Relaxed point defects in AcInO3 (P63cm)

Each is one defect in a periodic cell, named by the atoms that it adds and removes. Nearby atoms may have rearranged, and its site needn't be the most stable one. Unless it was free, the lattice is the bulk crystal's, which may come from another functional.

One O vacancy (Ac18In18O53), relaxed in r2SCAN:
89
Lattice="-10.2652 -5.9266 0 10.2652 -5.9266 0 0 0 12.4224" pbc="T T T"
In 2.682 -7.897 0
In -1.498 -6.76 0.004
In -4.473 -3.946 0.006
In -1.132 -1.827 0.002
O -6.839 -7.828 0.103
O 6.762 -4.025 0.146
O -6.73 -3.95 0.148
O 0.24 -3.457 0.133
O -3.401 -1.98 0.081
O 2.161 -7.825 1.969
O -1.188 -6.008 1.96
O -8.076 -5.943 2.042
O 2.436 -4.031 2.031
O -1.052 -9.889 2.093
O -4.555 -7.835 2.06
O 5.616 -6.006 2.082
O -4.47 -4 2.069
O -1.185 -1.811 2.084
Ac -0.003 -3.943 2.739
Ac -6.839 -3.96 2.94
Ac 6.829 -3.969 2.935
Ac -3.416 -1.985 3.14
Ac 3.414 -1.976 3.108
Ac -3.409 -5.923 3.241
Ac -0.008 -11.846 3.27
Ac -0.017 -7.888 3.281
Ac 3.411 -5.928 3.263
O -5.786 -5.879 4.145
O -2.15 -3.93 4.149
O 1.132 -2.104 4.146
O 1.255 -9.823 4.177
O -2.318 -7.999 4.168
O 4.531 -8.012 4.161
O 7.895 -5.872 4.177
O 1.046 -5.82 4.158
O 4.621 -3.908 4.155
O -10.253 -5.929 6.031
O -3.434 -5.921 6.013
O 3.411 -5.926 6.024
In 1.175 -9.917 6.216
In -2.349 -7.897 6.212
O -0.015 -7.886 6.227
In 4.535 -7.917 6.21
In -5.692 -5.905 6.204
In 7.986 -5.909 6.209
In 1.139 -5.835 6.219
In -2.226 -3.977 6.213
In 4.563 -3.965 6.203
In 1.097 -2.014 6.212
O -6.842 -7.894 6.274
O -3.429 -1.997 6.258
O -6.836 -3.967 6.383
O -0.001 -3.943 6.431
O 6.822 -3.941 6.379
O 8.079 -5.933 8.24
O 1.104 -9.934 8.257
O -2.342 -7.793 8.255
O 4.494 -7.827 8.261
O -5.603 -5.917 8.265
O 1.225 -5.906 8.281
O -2.301 -4.059 8.28
O 4.485 -4.042 8.25
O 1.084 -1.916 8.279
Ac -0.021 -7.884 9.123
Ac -6.841 -3.954 9.219
Ac 6.831 -3.96 9.192
Ac -3.415 -1.982 9.18
Ac 3.416 -1.972 9.161
Ac -0.011 -3.952 9.398
Ac -0.011 -11.834 9.485
Ac -3.427 -5.924 9.515
Ac 3.431 -5.925 9.492
O -1.198 -9.786 10.309
O 5.819 -5.943 10.33
O -4.625 -8.017 10.354
O -7.893 -5.912 10.379
O -4.606 -3.861 10.369
O 2.32 -3.883 10.367
O -1.225 -1.987 10.35
O 2.141 -7.998 10.459
O -1.05 -5.972 10.491
O -0.039 -11.739 12.242
O 3.569 -5.967 12.226
O -3.578 -5.993 12.251
In -1.279 -9.771 12.417
In -4.657 -7.934 12.418
In 5.766 -5.983 12.418
In -8.023 -5.921 12.42
In 2.325 -3.78 12.415
